Relaxed structures from a DFT study of Cl substituting for Ni at the (101) twin boundary in MnP-type NiSi

They can include metastable forms and reference structures, such as a clean host or a free molecule. Learned potentials proposed many of the starting structures, and made any amorphous part.

A periodic cell (ClNi111Si112), relaxed in r2SCAN with the first 40 atoms held:
224
Lattice="6.6893 7.5588 0 -6.6893 7.5588 0 0 0 26.6576" pbc="T T T"
Si -4.18 5.128 0.208
Si 2.509 5.129 0.208
Si -0.836 4.463 0.3
Ni -2.244 6.385 0.345
Ni 0.572 6.385 0.345
Ni 4.445 6.385 0.345
Si -0.836 12.023 0.3
Ni 0.572 13.943 0.345
Ni -2.636 4.137 1.7
Ni 0.964 4.137 1.699
Ni -2.636 11.696 1.7
Ni 0.964 11.696 1.699
Si 0.841 1.821 1.822
Ni -4.182 7.773 1.778
Ni 2.507 7.773 1.778
Si -2.514 9.378 1.822
Si 0.841 9.38 1.822
Si 4.175 9.378 1.822
Ni -0.835 7.816 1.908
Ni 5.854 7.816 1.908
Ni -0.835 4.036 24.75
Ni -0.835 11.595 24.75
Si -2.514 5.599 24.836
Si 0.841 5.6 24.835
Si 4.175 5.599 24.836
Si 0.841 13.159 24.835
Ni 2.507 3.994 24.88
Ni 2.507 11.553 24.88
Ni -5.725 7.917 24.958
Ni -2.636 7.916 24.958
Ni 0.964 7.916 24.958
Ni 4.053 7.916 24.958
Ni -2.244 2.605 26.313
Ni 0.572 2.605 26.313
Ni -2.244 10.165 26.313
Ni 0.572 10.164 26.313
Si -0.836 8.243 26.357
Si 5.853 8.243 26.357
Si -4.18 8.908 26.449
Si 2.509 8.908 26.449
Si -2.503 6.306 2.584
Si 0.836 6.304 2.583
Si 4.184 6.306 2.58
Si 0.833 13.865 2.582
Si -0.833 4.373 3.189
Si -0.834 11.936 3.186
Si 2.514 4.41 3.315
Si 2.506 11.972 3.316
Si -4.172 8.87 3.82
Si 2.507 8.871 3.819
Si -0.835 1.317 3.877
Si -0.829 8.861 3.881
Ni -2.508 2.879 4.016
Ni 0.839 2.877 4.009
Ni -2.494 10.433 4.018
Ni 0.83 10.433 4.018
Ni -4.18 6.616 4.132
Ni -0.829 6.576 4.137
Ni 2.514 6.617 4.131
Ni -0.835 14.146 4.133
Ni -5.836 8.231 5.438
Ni -2.5 8.218 5.446
Ni 4.173 8.236 5.441
Ni -0.821 4.383 5.494
Ni 2.534 4.39 5.545
Ni 0.856 8.224 5.453
Ni -0.83 11.94 5.491
Ni 2.499 11.952 5.546
Si -2.504 5.954 5.678
Si 0.854 5.965 5.691
Si 4.194 5.979 5.686
Si 0.835 13.536 5.69
Si -2.512 2.887 6.281
Si 0.858 2.881 6.271
Si -2.488 10.419 6.278
Si 0.834 10.428 6.285
Si -0.826 0.969 6.979
Si -4.176 8.502 7.007
Si -0.817 8.498 7.021
Si 2.521 8.515 7.028
Si -0.809 5.423 7.626
Si -0.839 12.969 7.606
Si -4.222 5.429 7.688
Si 2.578 5.426 7.68
Ni -0.821 3.165 7.822
Ni 2.541 3.152 7.841
Ni -5.876 7.014 7.818
Ni -2.502 6.997 7.765
Ni 0.87 7.004 7.808
Ni 4.215 7.022 7.807
Ni -0.832 10.707 7.859
Ni 2.499 10.726 7.855
Ni -2.493 4.773 9.151
Ni 0.895 4.829 9.165
Ni -2.408 12.333 9.223
Ni 0.721 12.411 9.241
Ni -0.817 0.985 9.251
Ni -4.159 8.5 9.261
Ni -0.808 8.502 9.296
Ni 2.514 8.542 9.291
Si 0.871 2.532 9.389
Si 0.824 10.114 9.443
Si 4.193 10.073 9.417
Si -2.484 10.071 9.454
Si -2.496 6.962 9.994
Si 0.862 7.019 10.1
Si 4.338 6.985 10.075
Si -5.942 7.063 10.133
Si -4.2 5.07 10.693
Si -0.793 5.071 10.695
Si 2.583 5.146 10.743
Si -0.834 12.848 11.083
Si -0.751 2.041 11.348
Ni -2.474 3.599 11.415
Ni 0.918 3.605 11.366
Si -4.187 9.525 11.429
Ni 0.768 11.186 11.427
Ni 2.589 7.325 11.547
Si -0.819 9.532 11.492
Si 2.479 9.668 11.451
Ni -2.531 11.118 11.506
Ni -4.081 7.235 11.555
Ni -0.916 7.218 11.592
Si -5.992 7.066 12.721
Ni -4.293 4.938 12.979
Ni -0.635 4.953 12.964
Ni 2.183 4.965 13.002
Si 0.868 6.885 13.011
Si -2.506 6.429 13.091
Cl 4.249 7.727 13.158
Ni -0.15 12.64 13.324
Si -2.514 9.749 13.449
Ni -0.476 1.306 13.513
Si -2.367 12.214 13.538
Si 0.888 3.109 13.576
Si -2.518 3.466 13.584
Ni -4.458 8.684 13.629
Ni 2.229 8.803 13.644
Si 0.798 10.53 13.573
Ni -0.612 8.637 13.684
Ni 2.721 3.361 14.995
Ni -1.036 10.91 15.027
Ni -0.84 3.444 15.057
Ni -5.954 7.2 15.087
Ni -2.53 7.315 15.143
Ni 2.494 10.99 15.072
Si 2.51 5.644 15.236
Si -4.212 5.729 15.167
Si -0.815 5.756 15.16
Ni 0.908 7.269 15.239
Ni 4.079 7.26 15.334
Si -0.941 13.249 15.366
Si -0.825 1.251 15.839
Si -4.246 8.724 15.883
Si -0.828 8.737 15.931
Si 2.473 8.861 15.942
Si 0.889 3.144 16.539
Si -2.504 3.15 16.583
Si 0.751 10.718 16.573
Si -2.521 10.648 16.702
Si -2.523 6.208 17.166
Si 0.834 6.227 17.239
Si 0.814 13.794 17.19
Si 4.148 6.225 17.306
Ni 2.481 12.226 17.347
Ni 0.804 0.94 17.447
Ni 2.489 4.634 17.401
Ni -0.833 4.669 17.353
Ni -0.857 12.207 17.43
Ni -2.539 8.461 17.462
Ni 0.822 8.51 17.494
Ni 4.196 8.532 17.467
Ni -2.515 3.18 18.844
Ni 0.834 3.176 18.844
Ni -4.199 6.881 18.777
Ni -0.861 6.877 18.789
Ni 2.488 6.893 18.821
Ni 5.855 6.891 18.823
Ni -2.529 10.725 18.905
Ni 0.809 10.731 18.858
Si -0.838 1.598 19.018
Si -4.204 9.139 19.014
Si -0.86 9.134 19.035
Si 2.5 9.164 19.009
Si -0.848 4.676 19.627
Si 2.498 12.236 19.619
Si 2.491 4.69 19.666
Si -0.84 12.242 19.684
Si -2.523 6.611 20.361
Si 0.807 6.618 20.374
Si 4.176 6.617 20.379
Si 0.836 14.169 20.374
Si 0.83 2.156 20.966
Si -2.517 9.701 20.998
Si 0.827 9.708 20.977
Si 4.173 9.712 20.967
Ni -4.192 8.12 21.122
Ni 2.502 8.128 21.119
Ni -2.523 4.414 21.201
Ni 0.82 4.416 21.209
Ni -0.847 8.123 21.169
Ni 5.848 8.132 21.155
Ni -2.525 11.972 21.224
Ni 0.848 11.971 21.216
Ni -0.844 2.783 22.516
Ni 2.497 2.822 22.527
Ni -0.84 10.344 22.526
Ni 2.506 10.377 22.526
Ni -5.858 6.636 22.638
Ni -2.512 6.636 22.632
Ni 0.82 6.636 22.638
Ni 4.18 6.636 22.641
Si -4.181 5.071 22.833
Si -0.849 5.073 22.774
Si 2.497 5.076 22.835
Si -0.838 12.634 22.777
Si -4.184 8.179 23.347
Si 2.506 8.175 23.345
Si -0.84 8.143 23.473
Si 5.851 8.14 23.464
Si 0.826 2.52 24.073
Si -2.511 10.082 24.075
Si 0.832 10.079 24.074
Si 4.182 10.079 24.074

A periodic cell (ClNi111Si112), relaxed in r2SCAN with the first 40 atoms held:
224
Lattice="6.6893 7.5588 0 -6.6893 7.5588 0 0 0 26.6576" pbc="T T T"
Si -4.18 5.128 0.208
Si 2.509 5.129 0.208
Si -0.836 4.463 0.3
Ni -2.244 6.385 0.345
Ni 0.572 6.385 0.345
Ni 4.445 6.385 0.345
Si -0.836 12.023 0.3
Ni 0.572 13.943 0.345
Ni -2.636 4.137 1.7
Ni 0.964 4.137 1.699
Ni -2.636 11.696 1.7
Ni 0.964 11.696 1.699
Si 0.841 1.821 1.822
Ni -4.182 7.773 1.778
Ni 2.507 7.773 1.778
Si -2.514 9.378 1.822
Si 0.841 9.38 1.822
Si 4.175 9.378 1.822
Ni -0.835 7.816 1.908
Ni 5.854 7.816 1.908
Ni -0.835 4.036 24.75
Ni -0.835 11.595 24.75
Si -2.514 5.599 24.836
Si 0.841 5.6 24.835
Si 4.175 5.599 24.836
Si 0.841 13.159 24.835
Ni 2.507 3.994 24.88
Ni 2.507 11.553 24.88
Ni -5.725 7.917 24.958
Ni -2.636 7.916 24.958
Ni 0.964 7.916 24.958
Ni 4.053 7.916 24.958
Ni -2.244 2.605 26.313
Ni 0.572 2.605 26.313
Ni -2.244 10.165 26.313
Ni 0.572 10.164 26.313
Si -0.836 8.243 26.357
Si 5.853 8.243 26.357
Si -4.18 8.908 26.449
Si 2.509 8.908 26.449
Si -2.504 6.303 2.581
Si 0.832 6.301 2.583
Si 4.179 6.303 2.581
Si 0.832 13.861 2.58
Si -0.837 4.366 3.189
Si -0.84 11.925 3.181
Si 2.509 4.402 3.311
Si 2.511 11.961 3.305
Si -4.18 8.86 3.821
Si 2.508 8.86 3.825
Si -0.839 1.301 3.879
Si -0.839 8.86 3.882
Ni -2.504 2.862 4.024
Ni 0.83 2.864 4.017
Ni -2.508 10.421 4.024
Ni 0.83 10.423 4.012
Ni -4.179 6.605 4.123
Ni -0.837 6.571 4.136
Ni 2.505 6.608 4.13
Ni -0.839 14.127 4.128
Ni -5.846 8.203 5.429
Ni 0.841 8.201 5.441
Ni -0.833 4.36 5.494
Ni 2.506 4.358 5.536
Ni -2.516 8.212 5.45
Ni 4.176 8.212 5.45
Ni -0.842 11.913 5.481
Ni 2.516 11.91 5.524
Si -2.505 5.944 5.674
Si 0.835 5.943 5.685
Si 4.18 5.944 5.672
Si 0.836 13.491 5.657
Si 0.832 2.847 6.282
Si -2.495 2.853 6.299
Si -2.518 10.412 6.3
Si 0.832 10.402 6.272
Si -4.19 8.492 7.008
Si -0.832 8.467 7.014
Si 2.502 8.472 7.018
Si 5.861 8.486 7.002
Si -4.19 5.388 7.612
Si -0.836 5.383 7.63
Si 2.505 5.389 7.643
Si -0.83 12.939 7.597
Ni -5.856 6.973 7.751
Ni -2.516 6.97 7.788
Ni 0.834 6.958 7.805
Ni 4.186 6.97 7.787
Ni -0.827 10.675 7.844
Ni 2.497 10.677 7.848
Ni -0.81 3.125 7.863
Ni 2.478 3.127 7.869
Ni -2.54 4.756 9.142
Ni -2.473 12.316 9.141
Ni 0.835 4.751 9.223
Ni 0.835 12.285 9.163
Ni -0.796 0.908 9.255
Ni -4.22 8.466 9.257
Ni -0.817 8.452 9.28
Ni 2.489 8.453 9.28
Si -2.511 10.008 9.393
Si 0.835 10.025 9.448
Si 4.184 10.008 9.393
Si 0.836 2.565 9.723
Si -5.855 6.919 9.977
Si 0.834 6.891 10.08
Si -2.577 6.997 10.067
Si 4.25 6.998 10.067
Si -4.172 5.034 10.715
Si -0.908 5.074 10.713
Si 2.582 5.076 10.71
Si -0.845 12.594 10.716
Si -0.837 1.924 11.422
Ni -2.48 3.526 11.374
Si -4.182 9.483 11.424
Si -0.858 9.549 11.446
Si 2.526 9.55 11.446
Ni -2.539 11.085 11.374
Ni 0.834 11.132 11.447
Ni -4.322 7.195 11.608
Ni -0.848 7.246 11.571
Ni 2.52 7.246 11.57
Ni 5.993 7.195 11.61
Cl 0.835 4.252 12.734
Ni -3.998 4.939 12.968
Ni -1.255 5.023 13.028
Ni 2.922 5.022 13.026
Si -2.564 6.882 13.049
Si 4.234 6.879 13.05
Si 0.837 7.433 13.043
Ni -1.018 12.498 12.969
Si 0.836 13.871 13.137
Si 0.836 10.327 13.501
Si -2.546 3.124 13.587
Ni -3.872 8.789 13.638
Ni 5.541 8.79 13.637
Si -2.473 10.681 13.586
Ni -1.011 8.756 13.659
Ni 2.686 8.758 13.659
Si 0.835 2.124 13.985
Ni -0.841 3.436 15.102
Ni 2.513 3.436 15.103
Ni -5.854 7.419 15.132
Ni -0.719 11.012 15.052
Ni 2.39 11.012 15.053
Si -4.19 5.77 15.152
Si -0.841 5.759 15.215
Si 2.508 5.76 15.213
Ni 0.834 7.325 15.225
Ni -2.519 7.35 15.243
Ni 4.19 7.351 15.243
Si -0.831 13.329 15.152
Si -0.871 1.276 15.947
Si -4.146 8.834 15.948
Si -0.834 8.841 15.934
Si 2.505 8.839 15.934
Si -2.555 3.203 16.585
Si 0.835 3.206 16.617
Si -2.46 10.762 16.585
Si 0.835 10.725 16.66
Si 0.836 6.24 17.239
Si -2.502 6.27 17.218
Si 4.174 6.27 17.217
Si 0.835 13.859 17.174
Ni -0.855 4.692 17.393
Ni 2.527 4.693 17.393
Ni -0.822 12.284 17.371
Ni 2.493 12.284 17.37
Ni 0.835 0.989 17.469
Ni -2.492 8.55 17.5
Ni 0.835 8.518 17.49
Ni 4.168 8.55 17.499
Ni -4.181 6.925 18.794
Ni -0.835 6.91 18.821
Ni 2.506 6.913 18.816
Ni 5.851 6.922 18.799
Ni -2.522 3.207 18.863
Ni 0.833 3.204 18.87
Ni -2.497 10.765 18.864
Ni 0.834 10.767 18.888
Si -0.84 1.624 19.035
Si -4.18 9.191 19.022
Si -0.832 9.171 19.046
Si 2.502 9.178 19.033
Si -0.835 12.277 19.642
Si 2.506 12.283 19.638
Si -0.842 4.703 19.657
Si 2.513 4.709 19.652
Si -5.857 6.644 20.367
Si -2.509 6.641 20.374
Si 0.833 6.63 20.38
Si 4.185 6.641 20.374
Si 0.835 2.171 20.98
Si -2.504 9.733 20.984
Si 0.835 9.73 20.992
Si 4.179 9.734 20.983
Ni -4.18 8.148 21.122
Ni 2.508 8.145 21.13
Ni -2.523 4.437 21.213
Ni 0.841 4.432 21.218
Ni -0.834 8.146 21.173
Ni 5.852 8.149 21.163
Ni -2.506 11.995 21.213
Ni 0.842 11.998 21.211
Ni -0.838 2.796 22.524
Ni -4.181 10.391 22.53
Ni -0.837 10.354 22.527
Ni 2.507 10.39 22.533
Ni -5.859 6.649 22.635
Ni -2.508 6.647 22.64
Ni 0.831 6.646 22.643
Ni 4.187 6.648 22.64
Si -4.185 5.085 22.836
Si -0.84 5.085 22.779
Si 2.51 5.084 22.835
Si -0.834 12.644 22.78
Si -4.182 8.186 23.347
Si 2.509 8.184 23.351
Si -0.837 8.147 23.474
Si 5.853 8.149 23.47
Si 0.832 2.524 24.075
Si -2.507 10.083 24.077
Si 0.832 10.082 24.078
Si 4.184 10.083 24.076

A periodic cell (ClNi111Si112), relaxed in r2SCAN with the first 40 atoms held:
224
Lattice="6.6893 7.5588 0 -6.6893 7.5588 0 0 0 26.6576" pbc="T T T"
Si -4.18 5.128 0.208
Si 2.509 5.129 0.208
Si -0.836 4.463 0.3
Ni -2.244 6.385 0.345
Ni 0.572 6.385 0.345
Ni 4.445 6.385 0.345
Si -0.836 12.023 0.3
Ni 0.572 13.943 0.345
Ni -2.636 4.137 1.7
Ni 0.964 4.137 1.699
Ni -2.636 11.696 1.7
Ni 0.964 11.696 1.699
Si 0.841 1.821 1.822
Ni -4.182 7.773 1.778
Ni 2.507 7.773 1.778
Si -2.514 9.378 1.822
Si 0.841 9.38 1.822
Si 4.175 9.378 1.822
Ni -0.835 7.816 1.908
Ni 5.854 7.816 1.908
Ni -0.835 4.036 24.75
Ni -0.835 11.595 24.75
Si -2.514 5.599 24.836
Si 0.841 5.6 24.835
Si 4.175 5.599 24.836
Si 0.841 13.159 24.835
Ni 2.507 3.994 24.88
Ni 2.507 11.553 24.88
Ni -5.725 7.917 24.958
Ni -2.636 7.916 24.958
Ni 0.964 7.916 24.958
Ni 4.053 7.916 24.958
Ni -2.244 2.605 26.313
Ni 0.572 2.605 26.313
Ni -2.244 10.165 26.313
Ni 0.572 10.164 26.313
Si -0.836 8.243 26.357
Si 5.853 8.243 26.357
Si -4.18 8.908 26.449
Si 2.509 8.908 26.449
Si -2.507 6.306 2.581
Si 0.836 6.303 2.582
Si 4.184 6.303 2.583
Si 0.829 13.861 2.582
Si -0.836 4.371 3.182
Si -0.836 11.928 3.192
Si 2.509 4.404 3.312
Si 2.507 11.966 3.307
Si -4.184 8.865 3.82
Si 2.512 8.861 3.821
Si -0.841 1.304 3.877
Si -0.832 8.864 3.877
Ni -2.506 2.869 4.016
Ni 0.827 2.868 4.014
Ni -2.503 10.425 4.015
Ni 0.834 10.426 4.017
Ni -4.186 6.611 4.126
Ni -0.833 6.574 4.13
Ni 2.511 6.608 4.131
Ni -0.839 14.132 4.138
Ni -5.857 8.214 5.44
Ni -2.512 8.212 5.434
Ni 0.854 8.214 5.444
Ni 4.175 8.213 5.445
Ni -0.833 4.363 5.484
Ni 2.512 4.371 5.538
Ni -0.833 11.931 5.502
Ni 2.509 11.921 5.53
Si -2.506 5.94 5.653
Si 0.836 5.952 5.679
Si 4.185 5.955 5.691
Si 0.837 13.513 5.686
Si -2.506 2.853 6.282
Si 0.826 2.859 6.277
Si -2.502 10.418 6.275
Si 0.843 10.417 6.282
Si -4.188 8.497 6.987
Si -0.828 8.492 6.986
Si 2.514 8.486 7.027
Si 5.852 8.479 7.018
Si -4.188 5.391 7.634
Si -0.834 5.385 7.613
Si 2.516 5.412 7.647
Si -0.835 12.965 7.643
Ni -2.51 6.98 7.739
Ni 2.509 3.143 7.834
Ni -5.843 6.983 7.807
Ni 0.827 6.984 7.799
Ni 4.184 6.988 7.809
Ni -0.83 10.699 7.837
Ni -0.84 3.129 7.854
Ni 2.513 10.692 7.863
Ni -2.505 4.729 9.172
Ni 0.851 4.776 9.17
Ni 4.195 4.782 9.195
Ni -4.175 8.467 9.248
Ni -0.838 8.475 9.25
Ni 0.816 12.334 9.192
Ni -0.822 0.928 9.285
Ni 2.509 8.489 9.293
Si 0.849 2.488 9.401
Si -2.511 10.05 9.386
Si 0.833 10.05 9.421
Si 4.189 10.032 9.466
Si -2.5 6.923 9.939
Si -5.779 6.977 10.101
Si 0.769 6.99 10.087
Si 4.188 6.957 10.075
Si -4.2 5.011 10.726
Si -0.807 5.027 10.716
Si 2.495 5.106 10.757
Si -0.818 12.661 10.848
Ni 0.89 3.532 11.401
Si -4.17 9.501 11.401
Si -0.847 9.529 11.386
Ni -2.514 11.075 11.366
Ni 0.782 11.103 11.435
Si -0.805 2.007 11.46
Ni -2.491 3.589 11.483
Si 2.489 9.575 11.468
Ni -3.949 7.196 11.635
Ni -1.037 7.208 11.635
Ni 2.491 7.267 11.574
Ni 5.874 7.27 11.556
Ni -0.558 4.922 12.969
Ni 2.118 5.036 13.046
Si -5.821 6.805 12.992
Si 4.177 7.374 13.029
Ni 2.301 12.466 12.962
Si 0.801 6.871 13.062
Si -2.488 8.483 13.073
Si -2.481 5.998 13.172
Si 4.185 10.217 13.505
Cl -2.43 11.674 13.491
Si 0.814 3.103 13.618
Ni -4.61 8.74 13.619
Ni -0.365 8.82 13.598
Ni -0.656 1.153 13.659
Ni 2.332 8.748 13.667
Si 0.868 10.767 13.662
Ni -0.96 3.43 15.046
Ni 2.534 3.51 15.083
Ni -2.542 7.31 15.118
Ni 2.662 10.986 15.059
Ni -0.854 11.064 15.114
Si -4.216 5.709 15.163
Si -0.824 5.737 15.175
Ni -5.862 7.282 15.214
Ni 4.225 7.312 15.219
Si 2.467 5.84 15.255
Ni 0.789 7.365 15.262
Si -0.798 13.314 15.362
Si -4.182 8.858 15.846
Si -0.889 8.868 15.849
Si -0.813 1.28 15.939
Si 2.504 8.819 15.94
Si 0.825 3.213 16.553
Si 0.862 10.769 16.559
Si -2.491 3.158 16.671
Si -2.522 10.696 16.654
Si -2.512 6.251 17.184
Si 0.829 6.292 17.24
Si 4.178 6.257 17.262
Si 0.85 13.826 17.263
Ni -0.821 4.708 17.373
Ni 2.502 4.711 17.389
Ni -0.847 12.242 17.431
Ni 2.507 12.25 17.377
Ni 0.878 0.996 17.456
Ni -2.531 8.498 17.452
Ni 4.188 8.521 17.492
Ni 0.787 8.58 17.469
Ni 0.845 3.204 18.848
Ni -4.173 6.909 18.802
Ni -0.851 6.911 18.802
Ni 2.499 6.922 18.814
Ni 5.861 6.914 18.828
Ni -2.504 3.201 18.891
Ni -2.52 10.768 18.887
Ni 0.82 10.758 18.854
Si -0.818 1.611 19.023
Si -4.173 9.177 19.023
Si -0.863 9.173 19.027
Si 2.492 9.183 19.01
Si -0.831 4.707 19.644
Si 2.506 12.265 19.642
Si 2.5 4.719 19.655
Si -0.837 12.261 19.684
Si -5.849 6.632 20.381
Si -2.507 6.63 20.377
Si 0.823 6.641 20.376
Si 4.183 6.638 20.379
Si 0.835 2.174 20.972
Si -2.511 9.729 20.985
Si 0.832 9.728 20.975
Si 4.185 9.718 20.986
Ni -4.183 8.141 21.123
Ni 2.506 8.147 21.123
Ni -2.511 4.425 21.209
Ni 0.835 4.434 21.213
Ni -0.84 8.145 21.164
Ni 5.861 8.149 21.169
Ni -2.523 11.995 21.227
Ni 0.851 11.988 21.218
Ni -0.836 2.792 22.524
Ni 2.504 2.831 22.529
Ni -0.839 10.355 22.524
Ni 2.508 10.385 22.528
Ni -5.854 6.645 22.644
Ni -2.507 6.646 22.637
Ni 0.826 6.647 22.641
Ni 4.184 6.647 22.644
Si -4.178 5.079 22.837
Si -0.84 5.082 22.78
Si 2.503 5.085 22.838
Si -0.835 12.644 22.78
Si -4.182 8.185 23.349
Si 2.506 8.184 23.348
Si -0.838 8.148 23.47
Si 5.854 8.148 23.471
Si 0.832 2.523 24.077
Si -2.507 10.083 24.076
Si 0.832 10.082 24.075
Si 4.183 10.083 24.076

A slab (ClNi111Si112), relaxed in r2SCAN with the first 40 atoms held:
224
Lattice="6.6893 7.5588 0 -6.6893 7.5588 0 0 0 38.27" pbc="T T F"
Ni -0.835 4.032 16.086
Ni -0.835 11.591 16.086
Ni 2.51 3.987 16.232
Si -2.513 5.596 16.167
Si 0.843 5.596 16.166
Si 4.176 5.596 16.167
Ni 2.51 11.546 16.232
Si 0.843 13.155 16.166
Ni -5.717 7.916 16.297
Ni -2.641 7.917 16.297
Ni 0.972 7.916 16.297
Ni 4.048 7.916 16.297
Ni -2.233 2.606 17.647
Ni 0.563 2.605 17.648
Ni -2.233 10.165 17.647
Ni 0.563 10.163 17.648
Si -0.835 8.24 17.679
Si 5.854 8.24 17.679
Si -4.179 8.942 17.774
Si 2.51 8.942 17.774
Si -4.178 5.164 18.203
Si 2.511 5.164 18.203
Si -0.835 4.461 18.295
Ni -2.232 6.383 18.331
Ni 0.562 6.382 18.329
Ni 4.457 6.383 18.331
Si -0.835 12.02 18.295
Ni 0.562 13.941 18.329
Ni -2.638 4.144 19.686
Ni 0.971 4.143 19.681
Ni -2.638 11.704 19.686
Ni 0.971 11.702 19.681
Si 0.845 1.825 19.814
Ni -4.18 7.777 19.752
Ni 2.509 7.777 19.752
Si -2.514 9.383 19.81
Si 0.845 9.383 19.814
Si 4.175 9.383 19.81
Ni -0.833 7.823 19.89
Ni 5.856 7.823 19.89
Ni -0.835 3.482 6.493
Ni 2.509 3.48 6.497
Si -4.18 5.721 6.549
Si 2.51 5.721 6.549
Ni -5.849 7.279 6.548
Ni -2.511 7.28 6.549
Ni 0.841 7.279 6.548
Ni 4.179 7.279 6.549
Ni -0.835 11.041 6.493
Ni 2.509 11.039 6.497
Si -0.835 5.725 6.551
Si -0.835 13.283 6.551
Si -0.836 1.273 7.085
Si -4.181 8.832 7.095
Si -0.835 8.832 7.086
Si 2.509 8.832 7.094
Si -2.506 3.148 7.88
Si 0.835 3.147 7.88
Si -2.506 10.707 7.88
Si 0.835 10.706 7.88
Si -2.506 6.268 8.539
Si 0.837 6.268 8.539
Si 4.183 6.268 8.539
Si 0.837 13.827 8.539
Ni -0.835 4.716 8.749
Ni 2.51 4.717 8.748
Ni -0.835 12.275 8.749
Ni 2.51 12.276 8.748
Ni 0.831 0.974 8.789
Ni -2.503 8.533 8.789
Ni 0.832 8.533 8.789
Ni 4.187 8.533 8.788
Ni -4.18 6.922 10.15
Ni 2.509 6.922 10.15
Ni -2.508 3.211 10.178
Ni 0.836 3.211 10.178
Ni -0.835 6.919 10.156
Ni 5.854 6.919 10.156
Ni -2.508 10.769 10.178
Ni 0.836 10.77 10.178
Si -0.837 1.619 10.32
Si -4.181 9.183 10.303
Si -0.837 9.178 10.32
Si 2.508 9.183 10.303
Si -0.834 4.714 10.988
Si 2.511 4.719 10.983
Si -0.834 12.272 10.988
Si 2.511 12.278 10.983
Si -5.854 6.637 11.704
Si -2.505 6.638 11.705
Si 0.835 6.638 11.704
Si 4.184 6.638 11.705
Si 0.837 2.176 12.283
Si -2.505 9.734 12.283
Si 0.837 9.735 12.283
Si 4.184 9.734 12.283
Ni -4.18 8.157 12.445
Ni 2.51 8.157 12.446
Ni -0.833 8.156 12.488
Ni 5.856 8.155 12.488
Ni -2.512 4.43 12.55
Ni 0.845 4.431 12.551
Ni -2.512 11.989 12.551
Ni 0.845 11.99 12.551
Ni -0.836 2.787 13.849
Ni -0.836 10.346 13.848
Ni -4.18 10.383 13.854
Ni 2.509 10.383 13.854
Ni -5.858 6.643 13.975
Ni -2.504 6.643 13.975
Ni 0.832 6.643 13.975
Ni 4.186 6.643 13.975
Si -0.836 5.077 14.112
Si -0.835 12.636 14.112
Si -4.18 5.074 14.173
Si 2.51 5.074 14.173
Si -4.18 8.181 14.673
Si 2.51 8.181 14.674
Si -0.835 8.145 14.798
Si 5.854 8.145 14.798
Si 0.834 2.522 15.405
Si -2.506 10.081 15.405
Si 0.834 10.081 15.405
Si 4.183 10.08 15.405
Si -2.504 6.312 20.574
Si 0.84 6.308 20.569
Si 4.184 6.308 20.571
Si 0.828 13.866 20.57
Si -0.832 4.375 21.177
Si -0.835 11.93 21.181
Si 2.509 4.407 21.308
Si 2.508 11.97 21.301
Si -4.187 8.864 21.807
Si 2.517 8.862 21.808
Si -0.842 1.305 21.866
Si -0.827 8.866 21.866
Ni -2.503 2.872 22.011
Ni 0.827 2.871 22.005
Ni -2.504 10.427 22.003
Ni 0.838 10.43 22.005
Ni -4.19 6.614 22.12
Ni -0.824 6.578 22.127
Ni 2.513 6.61 22.128
Ni -0.841 14.133 22.131
Ni -5.869 8.216 23.436
Ni -2.512 8.216 23.418
Ni 0.867 8.22 23.437
Ni 4.178 8.22 23.448
Ni -0.825 4.377 23.488
Ni 2.511 4.38 23.541
Ni -0.837 11.936 23.495
Ni 2.505 11.932 23.53
Si -2.506 5.946 23.649
Si 0.845 5.966 23.698
Si 4.183 5.962 23.697
Si 0.83 13.518 23.688
Si -2.5 2.864 24.279
Si 0.823 2.861 24.273
Si -2.509 10.415 24.266
Si 0.845 10.421 24.273
Si -4.195 8.501 24.967
Si -0.82 8.494 24.966
Si 2.516 8.501 25.031
Si 5.851 8.497 25.03
Si -4.188 5.406 25.647
Si -0.818 5.403 25.633
Si -0.846 12.964 25.649
Si 2.51 5.415 25.678
Ni -2.506 6.991 25.724
Ni 2.499 3.152 25.829
Ni -5.861 6.985 25.814
Ni 0.841 6.989 25.829
Ni 4.182 6.998 25.811
Ni -0.835 10.705 25.818
Ni -0.837 3.152 25.854
Ni 2.518 10.71 25.855
Ni -2.489 4.736 27.184
Ni 0.856 4.785 27.244
Ni 4.178 4.763 27.211
Ni -4.204 8.471 27.212
Ni -0.82 8.461 27.218
Ni 0.811 12.344 27.206
Ni -0.827 0.933 27.307
Ni 2.516 8.499 27.298
Si 0.83 2.523 27.425
Si -2.509 10.054 27.364
Si 0.842 10.067 27.405
Si 4.189 10.057 27.485
Si -2.524 6.933 27.926
Si 4.179 6.931 28.074
Si -5.804 6.968 28.131
Si 0.783 6.981 28.163
Si -4.174 5.049 28.747
Si -0.825 5.056 28.785
Si 2.524 5.088 28.919
Si -0.854 12.617 28.869
Si -0.894 9.531 29.25
Si -4.126 9.531 29.251
Si -0.804 1.98 29.434
Si 2.491 9.559 29.428
Ni 0.903 3.52 29.526
Ni -2.516 11.052 29.462
Ni 0.803 11.077 29.453
Ni -2.5 3.586 29.576
Ni 2.54 7.244 29.599
Ni 5.822 7.219 29.601
Ni -3.966 7.266 29.612
Ni -1.114 7.272 29.622
Ni -4.442 5.078 30.951
Ni -0.611 5.135 30.984
Si 0.708 7.016 31.047
Si -5.759 6.97 31.113
Ni -0.315 12.574 31.101
Si 4.147 7.325 31.19
Si -2.588 8.681 31.244
Ni -4.935 9.112 31.225
Si -2.543 6.22 31.3
Ni -0.278 9.095 31.282
Ni -0.667 1.102 31.542
Ni 2.233 8.72 31.539
Si 4.152 9.957 31.494
Si 0.192 3.176 31.706
Si 1.158 10.783 31.71
Cl 4.477 5.591 32.484
